Relaxed structures from a DFT study of Ru on W's site at the 1/2⟨111⟩ edge dislocation in W (Im-3m)

They can include metastable forms and reference structures, such as a clean host or a free molecule. Learned potentials proposed many of the starting structures, and made any amorphous part.

The defect in the dipole's cell (RuW608), relaxed in PBEsol with the first 428 atoms held:
609
Lattice="39.8148 0 0 0.4843 31.2347 -2.5757 0 0 7.7272" pbc="T T T"
W 0.711 15.689 -1.291
W 3.355 15.82 -1.294
W 16.659 15.759 -1.286
W 6.01 15.929 -1.294
W 14.012 15.882 -1.284
W 8.679 15.984 -1.291
W 11.351 15.967 -1.287
W 0.592 20.234 -1.29
W 3.272 20.339 -1.292
W 16.762 20.297 -1.286
W 5.967 20.417 -1.292
W 11.377 20.444 -1.288
W 14.076 20.389 -1.286
W 8.672 20.455 -1.29
W 0.388 24.712 -1.285
W 3.152 24.807 -1.289
W 16.925 24.777 -1.291
W 5.909 24.88 -1.291
W 8.663 24.918 -1.29
W 11.415 24.911 -1.289
W 14.168 24.861 -1.289
W 22.781 28.905 -1.29
W 19.92 29.047 -1.291
W 37.164 28.962 -1.287
W 40.011 29.091 -1.287
W 3.028 29.21 -1.289
W 17.08 29.177 -1.29
W 5.849 29.31 -1.29
W 14.257 29.289 -1.29
W 8.653 29.368 -1.291
W 11.45 29.361 -1.29
W 5.374 9.097 -0.057
W 7.901 9.272 -0.063
W 0.574 0.068 -0.001
W 17.627 0.074 -0.002
W 3.426 0.197 -0.001
W 14.772 0.211 -0.003
W 6.273 0.311 -0.003
W 11.928 0.324 0
W 9.102 0.365 -0.002
W 26.237 4.12 -0.001
W 29.012 4.095 0
W 31.789 4.123 0.001
W 23.455 4.192 0
W 34.573 4.195 0
W 20.657 4.295 0.002
W 37.372 4.295 -0.003
W 0.37 4.408 -0.006
W 17.84 4.415 0.005
W 3.21 4.536 -0.01
W 14.991 4.553 0.006
W 6.105 4.687 -0.01
W 12.079 4.715 -0.001
W 9.093 4.819 0
W 23.569 8.638 -0.002
W 26.292 8.576 -0.002
W 29.019 8.553 -0.001
W 31.748 8.574 0.001
W 34.474 8.634 0.002
W 20.855 8.729 0.001
W 37.193 8.722 -0.002
W 18.154 8.838 0.008
W 39.901 8.827 -0.008
W 2.76 8.949 -0.023
W 15.489 8.968 0.026
W 10.375 9.293 0.041
W 18.364 13.384 -0.001
W 39.701 13.363 0
W 2.523 13.502 -0.004
W 15.731 13.528 0.002
W 5.157 13.643 -0.005
W 7.801 13.742 -0.004
W 13.098 13.666 0.002
W 10.452 13.753 0
W 2.43 18.047 -0.005
W 5.097 18.148 -0.005
W 15.82 18.071 0.002
W 7.779 18.21 -0.003
W 10.468 18.217 0
W 13.151 18.166 0.002
W 2.308 22.552 -0.002
W 5.031 22.632 -0.004
W 15.933 22.578 -0.001
W 7.758 22.681 -0.003
W 10.486 22.687 -0.001
W 13.212 22.651 0
W 18.875 26.91 -0.005
W 39.164 26.873 0.003
W 2.158 26.983 0
W 16.072 27.02 -0.002
W 4.952 27.076 -0.002
W 7.733 27.134 -0.003
W 10.508 27.145 -0.002
W 13.285 27.104 -0.001
W 27.611 30.897 -0.001
W 30.434 30.887 0.001
W 24.773 30.992 0
W 33.269 30.965 0
W 21.919 31.124 0
W 36.119 31.087 -0.002
W 38.972 31.217 -0.001
W 12.895 9.13 0.063
W 7.845 6.914 1.249
W 25.276 1.925 1.288
W 28.078 1.872 1.288
W 30.875 1.887 1.288
W 22.458 2.027 1.288
W 33.685 1.962 1.288
W 36.509 2.071 1.286
W 19.623 2.152 1.289
W 39.346 2.193 1.285
W 2.385 2.325 1.284
W 16.77 2.29 1.288
W 13.895 2.44 1.286
W 5.261 2.468 1.286
W 8.141 2.579 1.282
W 11.014 2.568 1.288
W 28.098 6.325 1.287
W 30.85 6.332 1.288
W 22.591 6.436 1.289
W 25.346 6.362 1.287
W 33.605 6.383 1.288
W 19.829 6.534 1.292
W 36.365 6.465 1.286
W 17.058 6.646 1.3
W 39.13 6.564 1.281
W 2.091 6.674 1.271
W 4.908 6.789 1.259
W 14.248 6.765 1.31
W 11.331 6.902 1.325
W 36.219 10.936 1.29
W 20.054 11.022 1.287
W 38.894 11.047 1.287
W 17.401 11.149 1.293
W 1.731 11.175 1.279
W 4.355 11.326 1.27
W 14.775 11.3 1.302
W 6.958 11.479 1.267
W 9.565 11.543 1.288
W 12.173 11.461 1.306
W 1.592 15.734 1.284
W 17.539 15.714 1.289
W 14.896 15.844 1.292
W 4.239 15.86 1.281
W 12.24 15.945 1.29
W 6.899 15.955 1.283
W 9.57 15.986 1.287
W 1.483 20.271 1.284
W 17.653 20.261 1.288
W 4.169 20.369 1.283
W 6.868 20.435 1.285
W 12.278 20.431 1.289
W 14.973 20.361 1.29
W 9.574 20.457 1.287
W 1.309 24.746 1.289
W 17.845 24.745 1.283
W 4.072 24.835 1.286
W 15.086 24.836 1.286
W 6.828 24.898 1.285
W 9.58 24.921 1.286
W 12.332 24.899 1.287
W 35.253 28.87 1.289
W 20.871 29.001 1.285
W 38.115 29.006 1.289
W 1.141 29.131 1.288
W 18.025 29.135 1.285
W 3.97 29.246 1.286
W 6.786 29.336 1.285
W 12.383 29.343 1.285
W 15.196 29.255 1.286
W 9.586 29.374 1.285
W 3.644 8.994 2.544
W 6.228 9.16 2.504
W 8.746 9.3 2.54
W 18.579 0.028 2.575
W 1.525 0.112 2.575
W 4.377 0.238 2.574
W 15.724 0.166 2.573
W 7.218 0.338 2.571
W 12.874 0.291 2.574
W 10.042 0.362 2.574
W 27.163 4.106 2.575
W 29.937 4.099 2.576
W 32.716 4.143 2.576
W 24.384 4.164 2.575
W 35.505 4.226 2.575
W 21.591 4.258 2.577
W 38.308 4.331 2.572
W 1.313 4.449 2.568
W 18.781 4.373 2.579
W 15.946 4.505 2.583
W 4.167 4.583 2.566
W 7.089 4.737 2.574
W 13.058 4.661 2.581
W 10.076 4.81 2.566
W 24.476 8.614 2.573
W 27.2 8.563 2.574
W 29.928 8.555 2.576
W 32.656 8.59 2.577
W 21.758 8.696 2.575
W 35.381 8.661 2.577
W 19.052 8.8 2.581
W 38.098 8.755 2.572
W 0.982 8.865 2.564
W 16.375 8.921 2.593
W 13.754 9.07 2.625
W 11.222 9.255 2.642
W 19.244 13.339 2.574
W 37.936 13.276 2.577
W 0.766 13.408 2.574
W 16.608 13.479 2.577
W 3.401 13.55 2.571
W 13.976 13.623 2.578
W 6.037 13.683 2.571
W 11.336 13.732 2.577
W 8.685 13.758 2.573
W 0.66 17.966 2.572
W 16.705 18.033 2.577
W 3.317 18.084 2.57
W 14.043 18.138 2.578
W 5.99 18.174 2.571
W 8.675 18.219 2.573
W 11.364 18.205 2.576
W 0.498 22.487 2.577
W 16.838 22.548 2.574
W 3.215 22.581 2.572
W 14.12 22.63 2.576
W 5.939 22.653 2.572
W 8.667 22.688 2.573
W 11.395 22.68 2.575
W 19.814 26.871 2.57
W 40.102 26.911 2.577
W 3.09 27.016 2.574
W 17.005 26.986 2.572
W 5.88 27.1 2.573
W 8.658 27.144 2.573
W 11.433 27.137 2.574
W 14.212 27.08 2.574
W 28.553 30.881 2.576
W 31.377 30.904 2.578
W 25.72 30.953 2.575
W 34.218 31.004 2.575
W 22.871 31.078 2.576
W 37.07 31.13 2.574
W 20.015 31.216 2.575
W 3.022 6.712 3.841
W 5.87 6.835 3.829
W 5.223 11.382 3.842
W 7.826 11.514 3.846
W 26.212 1.9 3.864
W 29.01 1.869 3.864
W 31.81 1.906 3.864
W 23.399 1.989 3.863
W 34.625 1.996 3.863
W 20.57 2.109 3.864
W 37.454 2.111 3.861
W 0.48 2.236 3.86
W 17.724 2.243 3.864
W 3.342 2.372 3.86
W 14.856 2.39 3.862
W 6.223 2.512 3.862
W 11.973 2.532 3.86
W 9.099 2.584 3.859
W 26.263 6.345 3.862
W 29.015 6.322 3.863
W 31.768 6.345 3.864
W 23.51 6.408 3.863
W 34.524 6.407 3.863
W 20.75 6.499 3.866
W 37.286 6.497 3.86
W 0.238 6.599 3.854
W 17.984 6.607 3.872
W 15.193 6.724 3.884
W 8.96 6.919 3.85
W 12.319 6.864 3.899
W 20.943 10.983 3.861
W 37.113 10.971 3.865
W 18.283 11.105 3.866
W 39.78 11.088 3.86
W 2.609 11.222 3.852
W 15.648 11.246 3.874
W 13.041 11.413 3.883
W 10.437 11.53 3.874
W 39.646 15.643 3.862
W 18.419 15.668 3.863
W 2.473 15.778 3.858
W 15.778 15.802 3.867
W 5.124 15.897 3.857
W 13.127 15.916 3.867
W 7.788 15.974 3.86
W 10.46 15.981 3.864
W 2.377 20.306 3.859
W 15.868 20.331 3.865
W 5.068 20.395 3.859
W 7.77 20.447 3.861
W 13.178 20.412 3.865
W 10.476 20.453 3.863
W 18.767 24.71 3.857
W 39.28 24.678 3.868
W 2.231 24.778 3.863
W 16.005 24.808 3.861
W 4.99 24.859 3.861
W 7.746 24.911 3.861
W 10.498 24.919 3.862
W 13.25 24.882 3.862
W 36.209 28.917 3.865
W 21.824 28.954 3.861
W 39.063 29.049 3.864
W 18.971 29.092 3.86
W 2.086 29.171 3.863
W 16.137 29.217 3.861
W 4.91 29.28 3.861
W 13.319 29.319 3.861
W 7.72 29.356 3.861
W 10.518 29.371 3.861
W 16.676 0.12 5.149
W 5.325 0.277 5.149
W 13.822 0.253 5.149
W 8.161 0.356 5.148
W 36.438 4.259 5.149
W 39.246 4.369 5.146
W 2.259 4.491 5.142
W 5.133 4.634 5.141
W 11.078 4.768 5.137
W 25.384 8.593 5.149
W 39.001 8.79 5.146
W 1.873 8.905 5.135
W 4.513 9.043 5.108
W 7.064 9.223 5.073
W 20.125 13.295 5.148
W 1.645 13.455 5.149
W 4.278 13.598 5.146
W 6.918 13.717 5.147
W 1.544 18.008 5.147
W 4.206 18.118 5.146
W 6.884 18.195 5.147
W 17.742 22.515 5.148
W 4.122 22.608 5.147
W 6.848 22.669 5.148
W 20.755 26.829 5.144
W 17.939 26.949 5.147
W 6.806 27.119 5.148
W 9.583 27.148 5.149
W 15.141 27.052 5.149
W 39.438 0.025 5.15
W 2.475 0.155 5.151
W 10.984 0.347 5.151
W 25.311 4.14 5.151
W 28.088 4.098 5.151
W 30.863 4.108 5.152
W 22.524 4.224 5.152
W 33.644 4.167 5.151
W 19.72 4.334 5.154
W 16.896 4.459 5.158
W 14.028 4.606 5.156
W 8.095 4.783 5.159
W 28.11 8.556 5.15
W 30.838 8.562 5.152
W 33.565 8.611 5.153
W 22.663 8.666 5.15
W 36.287 8.69 5.151
W 19.952 8.763 5.154
W 17.263 8.878 5.163
W 14.616 9.017 5.187
W 12.057 9.2 5.225
W 9.556 9.3 5.156
W 38.819 13.319 5.152
W 17.486 13.431 5.151
W 14.854 13.577 5.154
W 12.218 13.703 5.154
W 9.568 13.762 5.15
W 17.589 17.992 5.153
W 14.932 18.106 5.154
W 9.572 18.221 5.15
W 12.259 18.189 5.153
W 1.403 22.52 5.151
W 15.027 22.606 5.151
W 9.577 22.69 5.15
W 12.304 22.668 5.151
W 38.225 26.834 5.155
W 1.223 26.947 5.152
W 4.022 27.047 5.15
W 12.358 27.123 5.15
W 26.667 30.92 5.15
W 29.493 30.878 5.151
W 32.322 30.931 5.152
W 23.822 31.034 5.152
W 35.168 31.045 5.15
W 20.968 31.17 5.151
W 38.021 31.173 5.15
W 27.145 1.883 6.44
W 29.943 1.875 6.44
W 32.746 1.932 6.439
W 24.338 1.955 6.439
W 35.567 2.032 6.438
W 21.515 2.067 6.44
W 18.675 2.197 6.44
W 38.399 2.151 6.436
W 1.431 2.28 6.436
W 15.814 2.339 6.439
W 4.301 2.42 6.437
W 12.933 2.49 6.436
W 7.182 2.55 6.436
W 10.057 2.582 6.439
W 27.181 6.332 6.438
W 29.933 6.325 6.439
W 24.428 6.383 6.439
W 32.686 6.362 6.44
W 35.444 6.435 6.438
W 21.671 6.467 6.441
W 38.208 6.53 6.435
W 1.163 6.636 6.426
W 18.907 6.569 6.446
W 3.961 6.749 6.413
W 6.849 6.882 6.393
W 21.835 10.947 6.436
W 38.005 11.008 6.439
W 0.849 11.131 6.433
W 19.167 11.063 6.44
W 16.523 11.196 6.447
W 3.483 11.273 6.424
W 6.089 11.435 6.417
W 8.694 11.537 6.429
W 16.128 6.685 6.456
W 13.293 6.811 6.466
W 10.273 6.922 6.451
W 13.906 11.357 6.457
W 11.304 11.501 6.455
W 19.3 15.623 -1.289
W 27.311 19.747 -1.341
W 29.909 19.707 -1.271
W 32.507 19.797 -1.26
W 24.701 19.893 -1.31
W 35.116 19.965 -1.271
W 22.081 20.051 -1.301
W 37.749 20.11 -1.282
W 19.434 20.182 -1.291
W 28.287 24.329 -1.307
W 25.298 24.434 -1.317
W 34.627 24.491 -1.263
W 22.469 24.559 -1.307
W 37.43 24.606 -1.276
W 19.69 24.673 -1.296
W 28.536 28.66 -1.29
W 31.409 28.687 -1.286
W 25.658 28.758 -1.288
W 34.289 28.817 -1.287
W 31.718 24.348 -1.248
W 26.56 22.049 -0.08
W 29.024 13.022 -0.001
W 31.711 13.049 0.003
W 23.666 13.142 -0.004
W 26.338 13.059 -0.004
W 34.389 13.124 0.002
W 37.052 13.234 0.003
W 21.008 13.254 -0.004
W 29.031 17.488 0
W 31.677 17.527 0.006
W 26.387 17.55 -0.006
W 34.318 17.64 0.007
W 23.749 17.672 -0.008
W 21.116 17.816 -0.003
W 36.952 17.785 0.003
W 18.474 17.95 0.001
W 39.593 17.922 -0.002
W 29.066 21.936 -0.019
W 23.993 22.23 -0.041
W 34.091 22.192 0.049
W 36.725 22.336 0.017
W 21.34 22.366 -0.015
W 18.646 22.48 -0.005
W 39.411 22.452 0.004
W 30.482 26.449 -0.009
W 27.498 26.488 0.008
W 24.565 26.64 -0.007
W 33.449 26.597 0.007
W 36.332 26.75 0.007
W 21.699 26.785 -0.009
W 31.548 22.003 0.079
W 25.418 10.833 1.284
W 28.12 10.792 1.286
W 30.826 10.796 1.288
W 33.527 10.848 1.291
W 22.729 10.915 1.284
W 25.475 15.337 1.285
W 28.137 15.267 1.286
W 30.81 15.264 1.287
W 33.472 15.345 1.294
W 22.821 15.446 1.281
W 36.124 15.462 1.292
W 20.18 15.578 1.285
W 38.766 15.598 1.288
W 28.17 19.724 1.264
W 30.767 19.722 1.335
W 25.573 19.835 1.259
W 33.379 19.85 1.312
W 22.958 20.002 1.272
W 35.991 20.016 1.302
W 20.317 20.14 1.282
W 38.631 20.153 1.291
W 29.487 24.332 1.284
W 26.277 24.384 1.253
W 32.708 24.394 1.322
W 23.402 24.519 1.264
W 35.567 24.53 1.308
W 20.613 24.636 1.277
W 38.355 24.643 1.296
W 26.618 28.716 1.289
W 29.493 28.659 1.289
W 32.368 28.725 1.288
W 23.737 28.856 1.286
W 27.397 21.98 2.506
W 24.86 22.181 2.521
W 27.233 13.04 2.572
W 29.92 13.026 2.577
W 24.555 13.11 2.57
W 32.606 13.067 2.579
W 21.892 13.214 2.572
W 35.278 13.158 2.579
W 27.277 17.532 2.579
W 29.917 17.475 2.573
W 24.629 17.628 2.57
W 32.558 17.559 2.586
W 35.197 17.688 2.581
W 21.994 17.769 2.571
W 37.832 17.832 2.577
W 19.356 17.906 2.575
W 29.883 21.948 2.6
W 34.959 22.244 2.611
W 22.229 22.323 2.555
W 19.548 22.444 2.568
W 37.617 22.377 2.587
W 28.503 26.447 2.587
W 31.487 26.491 2.57
W 25.531 26.586 2.569
W 22.648 26.739 2.566
W 34.419 26.654 2.582
W 37.28 26.792 2.582
W 32.384 22.062 2.656
W 26.431 19.791 3.835
W 23.832 19.951 3.843
W 27.259 24.337 3.825
W 24.347 24.479 3.837
W 21.539 24.598 3.849
W 26.318 10.815 3.86
W 29.021 10.787 3.862
W 31.727 10.809 3.865
W 23.623 10.883 3.859
W 34.426 10.873 3.866
W 26.36 15.304 3.858
W 29.027 15.261 3.862
W 31.696 15.288 3.867
W 23.703 15.405 3.857
W 34.357 15.38 3.869
W 21.06 15.533 3.86
W 37.004 15.507 3.867
Ru 29.04 19.678 3.856
W 31.647 19.758 3.891
W 34.245 19.91 3.886
W 21.203 20.096 3.855
W 36.866 20.065 3.873
W 18.545 20.222 3.862
W 39.519 20.194 3.864
W 30.708 24.313 3.88
W 33.676 24.446 3.891
W 36.501 24.568 3.88
W 27.577 28.68 3.864
W 30.452 28.663 3.867
W 24.696 28.806 3.863
W 33.329 28.769 3.864
W 28.128 13.03 5.149
W 25.445 13.08 5.147
W 22.778 13.176 5.147
W 30.786 17.514 5.147
W 25.508 17.587 5.139
W 22.871 17.721 5.145
W 20.235 17.861 5.149
W 28.229 21.956 5.1
W 25.718 22.117 5.081
W 23.115 22.278 5.122
W 20.445 22.406 5.141
W 26.506 26.534 5.147
W 23.602 26.691 5.143
W 30.816 13.033 5.153
W 33.498 13.094 5.155
W 36.166 13.194 5.155
W 28.144 17.484 5.155
W 33.438 17.597 5.157
W 36.074 17.737 5.156
W 38.71 17.878 5.151
W 30.705 21.941 5.204
W 33.227 22.14 5.217
W 35.838 22.291 5.176
W 38.511 22.415 5.159
W 29.493 26.423 5.15
W 32.475 26.544 5.156
W 35.378 26.703 5.159
W 27.218 10.8 6.437
W 29.923 10.79 6.44
W 32.628 10.826 6.441
W 24.52 10.857 6.435
W 35.323 10.904 6.442
W 27.245 15.276 6.438
W 29.917 15.262 6.44
W 32.583 15.317 6.441
W 24.587 15.368 6.432
W 35.241 15.42 6.445
W 21.939 15.488 6.434
W 37.885 15.552 6.441
